Relaxed point defects in CoTa (Pm-3m)

Each is one defect in a periodic cell, named by the atoms that it adds and removes. Nearby atoms may have rearranged, and its site needn't be the most stable one. Unless it was free, the lattice is the bulk crystal's, which may come from another functional.

One Ta vacancy (Co32Ta31, net moment 55.8 μB), relaxed in r2SCAN:
63
Lattice="6.1421 -6.1421 -6.1421 6.1421 6.1421 -6.1421 6.1421 6.1421 6.1421" pbc="T T T"
Ta 7.678 1.536 -7.678
Ta 10.747 1.536 -7.676
Co 12.301 3.054 -6.15
Co 6.159 -0.008 -6.125
Co 9.196 -0.008 -6.125
Co 6.159 3.079 -6.125
Co 9.196 3.079 -6.125
Ta 4.697 -4.607 -4.607
Ta 7.678 -1.626 -4.607
Ta 4.607 1.536 -4.607
Ta 7.678 1.536 -4.607
Ta 10.749 1.536 -4.607
Ta 10.75 4.605 -4.607
Ta 13.82 4.607 -4.607
Ta 7.678 4.697 -4.607
Co 6.159 -0.008 -3.088
Co 9.196 -0.008 -3.088
Co 6.159 3.079 -3.088
Co 9.196 3.079 -3.088
Co 12.301 3.054 -3.063
Co 12.276 6.159 -3.088
Co 15.363 6.159 -3.088
Co 6.117 -3.046 -3.046
Co 6.117 6.117 -3.046
Co 9.238 6.117 -3.046
Ta 7.678 7.678 -1.626
Ta 4.607 -1.536 -1.536
Ta 7.678 -1.534 -1.534
Ta 4.608 1.536 -1.537
Ta 7.678 1.536 -1.536
Ta 10.747 1.536 -1.537
Ta 4.607 4.607 -1.536
Ta 7.678 4.605 -1.534
Ta 10.749 4.607 -1.536
Ta 13.82 4.608 -1.537
Ta 10.75 7.678 -1.534
Ta 1.536 1.536 -1.445
Co 3.096 -0.025 -0.025
Co 6.134 0.017 0.017
Co 9.221 0.017 0.017
Co 3.096 3.096 -0.025
Co 6.134 3.054 0.017
Co 9.221 3.054 0.017
Co 12.259 3.096 -0.025
Co 6.159 6.159 -0.008
Co 9.196 6.159 -0.008
Co 9.196 9.196 -0.008
Ta 4.516 1.536 1.536
Ta 7.678 1.536 1.536
Ta 4.608 4.608 1.536
Ta 7.678 4.607 1.536
Ta 10.747 4.608 1.536
Ta 7.678 7.678 1.536
Ta 10.747 10.747 1.536
Co 3.096 3.096 3.096
Co 6.134 3.054 3.054
Co 9.221 3.054 3.054
Co 6.159 6.159 3.079
Co 9.196 6.159 3.079
Co 9.196 9.196 3.079
Ta 4.607 4.607 4.607
Ta 7.678 4.605 4.605
Co 6.117 6.117 6.117

One Co vacancy (Co31Ta32, net moment 56.8 μB), relaxed in r2SCAN:
63
Lattice="6.1421 -6.1421 -6.1421 6.1421 6.1421 -6.1421 6.1421 6.1421 6.1421" pbc="T T T"
Co 9.215 0 -9.215
Ta 7.68 -1.543 -7.68
Ta 7.68 1.543 -7.68
Ta 10.746 1.538 -7.685
Co 6.142 -3.041 -6.142
Co 6.142 0 -6.142
Co 9.213 0 -6.142
Co 6.142 3.041 -6.142
Co 9.211 3.073 -6.142
Co 12.284 3.071 -6.142
Ta 4.65 -4.65 -4.65
Ta 4.604 -1.543 -4.604
Ta 7.68 -1.543 -4.604
Ta 4.604 1.543 -4.604
Ta 7.68 1.543 -4.604
Ta 10.746 1.538 -4.6
Ta 4.65 4.65 -4.65
Ta 7.634 4.65 -4.65
Ta 10.742 4.604 -4.604
Ta 13.827 4.604 -4.604
Co 3.071 -3.071 -3.071
Co 6.142 -3.073 -3.073
Co 3.069 0 -3.069
Co 6.142 0 -3.071
Co 9.215 0 -3.069
Co 3.071 3.071 -3.071
Co 6.142 3.073 -3.073
Co 9.213 3.071 -3.071
Co 12.284 3.069 -3.069
Co 9.211 6.142 -3.073
Co 12.284 6.142 -3.071
Co 6.142 6.142 -3.041
Ta 1.492 -1.492 -1.492
Ta 4.6 -1.538 -1.538
Ta 7.685 -1.538 -1.538
Ta 1.492 1.492 -1.492
Ta 4.6 1.538 -1.538
Ta 7.685 1.538 -1.538
Ta 10.792 1.492 -1.492
Ta 4.604 4.604 -1.543
Ta 7.68 4.604 -1.543
Ta 10.746 4.6 -1.538
Ta 7.68 7.68 -1.543
Ta 10.746 7.685 -1.538
Co 3.102 0 0
Co 6.142 0 0
Co 9.183 0 0
Co 3.069 3.069 0
Co 6.142 3.071 0
Co 9.215 3.069 0
Co 6.142 6.142 0
Co 9.213 6.142 0
Co 9.215 9.215 0
Ta 1.492 1.492 1.492
Ta 4.6 1.538 1.538
Ta 7.685 1.538 1.538
Ta 4.604 4.604 1.543
Ta 7.68 4.604 1.543
Ta 7.68 7.68 1.543
Co 6.142 6.142 3.041
Co 3.071 3.071 3.071
Co 6.142 3.073 3.073
Ta 4.65 4.65 4.65
